Relaxed structures: P-4m2 AlGaAs2(100) [zincblende (110)] on P-4m2 Ga2AsP(100) [zincblende (110)]

1 cell of AlGaAs2(100) on 1 of Ga2AsP(100), with [010] along [010]; the film is strained by −1.9% and −2.1% in the plane and +1.3% along its normal. The learned potential PET-MAD placed the film on the substrate, for up to three pairs of terminations. DFT then relaxed up to 6 Å on each side of the interface, with the rest of the substrate held and the rest of the film rigid, and the same atoms of each slab alone.

The interface (6 Al, 18 As, 18 Ga and 6 P atoms), relaxed in r2SCAN+rVV10:
48
Lattice="3.9122 0 0 0 5.5611 0 0 0 60.48" pbc="T T F"
As 0 0.17 7.119
Ga 1.956 4.547 7.854
Ga 0.007 1.435 9.241
P 1.962 2.784 9.388
As 0.004 0.038 11.28
Ga 1.96 4.15 11.338
Ga 0 1.439 13.266
P 1.956 2.781 13.266
As 0 0 15.222
Ga 1.956 4.122 15.222
Ga 0 1.439 17.178
P 1.956 2.781 17.178
As 0 0 19.134
Ga 1.956 4.122 19.134
Ga 0 1.439 21.09
P 1.956 2.781 21.09
As 0 0 23.046
Ga 1.956 4.122 23.046
Ga 3.908 1.435 25.006
P 1.952 2.777 24.995
Ga 1.949 4.121 26.942
As 3.905 5.557 26.964
Ga 3.902 1.436 28.926
P 1.946 2.775 28.89
Al 1.944 4.131 30.831
As 3.9 5.558 30.888
Ga 3.898 1.355 32.909
As 1.942 2.782 32.875
Al 1.941 4.132 34.909
As 3.897 5.551 34.924
Ga 3.896 1.355 36.943
As 1.941 2.782 36.943
Al 1.941 4.134 38.968
As 3.898 5.542 38.967
Ga 3.896 1.355 40.991
As 1.941 2.782 40.991
Al 1.941 4.134 43.016
As 3.898 5.542 43.015
Ga 3.896 1.355 45.039
As 1.941 2.782 45.04
Al 1.941 4.134 47.064
As 3.898 5.542 47.063
Ga 3.901 1.375 49.057
As 1.945 2.811 49.113
As 3.902 5.542 51.071
Al 1.947 4.121 51.217
Ga 3.896 1.781 52.666
As 1.941 2.955 53.387

The strained slab of P-4m2 AlGaAs2(100) [zincblende (110)] alone (6 Al, 12 As and 6 Ga atoms), relaxed in r2SCAN+rVV10:
24
Lattice="3.9122 0 0 0 5.5611 0 0 0 35.84" pbc="T T F"
As 3.892 0.205 6.521
Al 1.936 4.568 7.208
Ga 3.893 1.34 8.715
As 1.937 2.78 8.825
As 3.893 0.022 10.81
Al 1.937 4.152 10.855
Ga 3.892 1.358 12.862
As 1.937 2.786 12.863
Al 1.937 4.138 14.887
As 3.894 5.546 14.887
Ga 3.892 1.358 16.91
As 1.937 2.786 16.911
Al 1.937 4.138 18.935
As 3.894 5.546 18.935
Ga 3.892 1.358 20.959
As 1.937 2.786 20.959
Al 1.937 4.138 22.983
As 3.894 5.546 22.983
Ga 3.897 1.379 24.976
As 1.941 2.814 25.032
As 3.898 5.545 26.991
Al 1.943 4.124 27.136
Ga 3.892 1.785 28.585
As 1.937 2.959 29.306

The interface (6 Al, 18 As, 18 Ga and 6 P atoms), relaxed in r2SCAN+rVV10:
48
Lattice="3.9122 0 0 0 5.5611 0 0 0 60.48" pbc="T T F"
As 0 0.17 7.12
Ga 1.956 4.547 7.856
Ga 0.007 1.435 9.242
P 1.962 2.784 9.389
As 0.004 0.038 11.282
Ga 1.96 4.15 11.339
Ga 0 1.439 13.267
P 1.956 2.781 13.267
As 0 0 15.223
Ga 1.956 4.122 15.223
Ga 0 1.439 17.179
P 1.956 2.781 17.179
As 0 0 19.135
Ga 1.956 4.122 19.135
Ga 0 1.439 21.091
P 1.956 2.781 21.091
As 0 0 23.048
Ga 1.956 4.122 23.048
Ga 3.907 1.432 25.004
P 1.951 2.775 24.995
Ga 1.947 4.123 26.943
As 3.903 5.556 26.96
Ga 3.897 1.431 28.92
P 1.941 2.769 28.885
Ga 1.938 4.128 30.816
As 3.894 5.553 30.875
Al 3.888 1.355 32.888
As 1.931 2.771 32.859
As 3.887 -0.001 34.901
Ga 1.931 4.138 34.887
Al 3.882 1.361 36.912
As 1.927 2.769 36.911
As 3.881 0.01 38.936
Ga 1.925 4.143 38.935
Al 3.882 1.361 40.96
As 1.927 2.769 40.96
As 3.881 0.01 42.984
Ga 1.925 4.143 42.983
Al 3.882 1.361 45.008
As 1.927 2.769 45.008
As 3.881 0.01 47.032
Ga 1.925 4.143 47.031
Al 3.882 1.377 49.038
As 1.925 2.799 49.074
As 3.886 0.005 51.057
Ga 1.931 4.128 51.17
Al 3.877 1.793 52.676
As 1.922 2.988 53.36

The strained slab of P-4m2 AlGaAs2(100) [zincblende (110)] alone (6 Al, 12 As and 6 Ga atoms), relaxed in r2SCAN+rVV10:
24
Lattice="3.9122 0 0 0 5.5611 0 0 0 35.84" pbc="T T F"
As 3.883 0.18 6.525
Ga 1.927 4.561 7.242
Al 3.884 1.342 8.701
As 1.927 2.77 8.841
As 3.883 0.029 10.801
Ga 1.927 4.157 10.861
Al 3.882 1.361 12.856
As 1.927 2.769 12.856
As 3.881 0.01 14.88
Ga 1.925 4.143 14.88
Al 3.882 1.361 16.904
As 1.927 2.769 16.904
As 3.881 0.01 18.928
Ga 1.925 4.143 18.928
Al 3.882 1.361 20.952
As 1.927 2.769 20.952
As 3.881 0.01 22.976
Ga 1.925 4.143 22.976
Al 3.882 1.377 24.982
As 1.925 2.799 25.019
As 3.886 0.005 27.001
Ga 1.931 4.128 27.114
Al 3.877 1.793 28.62
As 1.922 2.988 29.304

The interface (6 Al, 18 As, 18 Ga and 6 P atoms), relaxed in r2SCAN+rVV10:
48
Lattice="3.9122 0 0 0 5.5611 0 0 0 60.48" pbc="T T F"
P 1.956 2.947 7.146
Ga 3.911 1.808 7.688
Ga 1.962 4.116 9.214
As 0.005 5.553 9.258
Ga 0.002 1.444 11.229
P 1.958 2.796 11.215
As 0 0 13.176
Ga 1.956 4.122 13.176
Ga 0 1.439 15.132
P 1.956 2.781 15.132
As 0 0 17.088
Ga 1.956 4.122 17.088
Ga 0 1.439 19.044
P 1.956 2.781 19.044
As 0 0 21
Ga 1.956 4.122 21
Ga 0 1.439 22.956
P 1.956 2.781 22.956
As 3.911 0.005 24.916
Ga 1.955 4.133 24.9
P 1.948 2.778 26.842
Ga 3.905 1.439 26.878
As 3.903 0.001 28.833
Ga 1.948 4.136 28.771
Al 3.897 1.366 30.844
As 1.94 2.782 30.813
Ga 1.941 4.148 32.841
As 3.898 0.008 32.857
Al 3.895 1.366 34.873
As 1.939 2.777 34.865
As 3.894 0.009 36.89
Ga 1.938 4.142 36.89
Al 3.895 1.36 38.915
As 1.94 2.768 38.914
As 3.894 0.009 40.938
Ga 1.938 4.142 40.938
Al 3.895 1.36 42.963
As 1.94 2.768 42.962
As 3.894 0.009 44.987
Ga 1.938 4.142 44.986
Al 3.895 1.36 47.011
As 1.94 2.768 47.01
Ga 1.942 4.162 49.004
As 3.898 0.036 49.06
As 1.943 2.768 51.018
Al 3.9 1.347 51.164
Ga 1.938 4.568 52.613
As 3.895 0.181 53.334
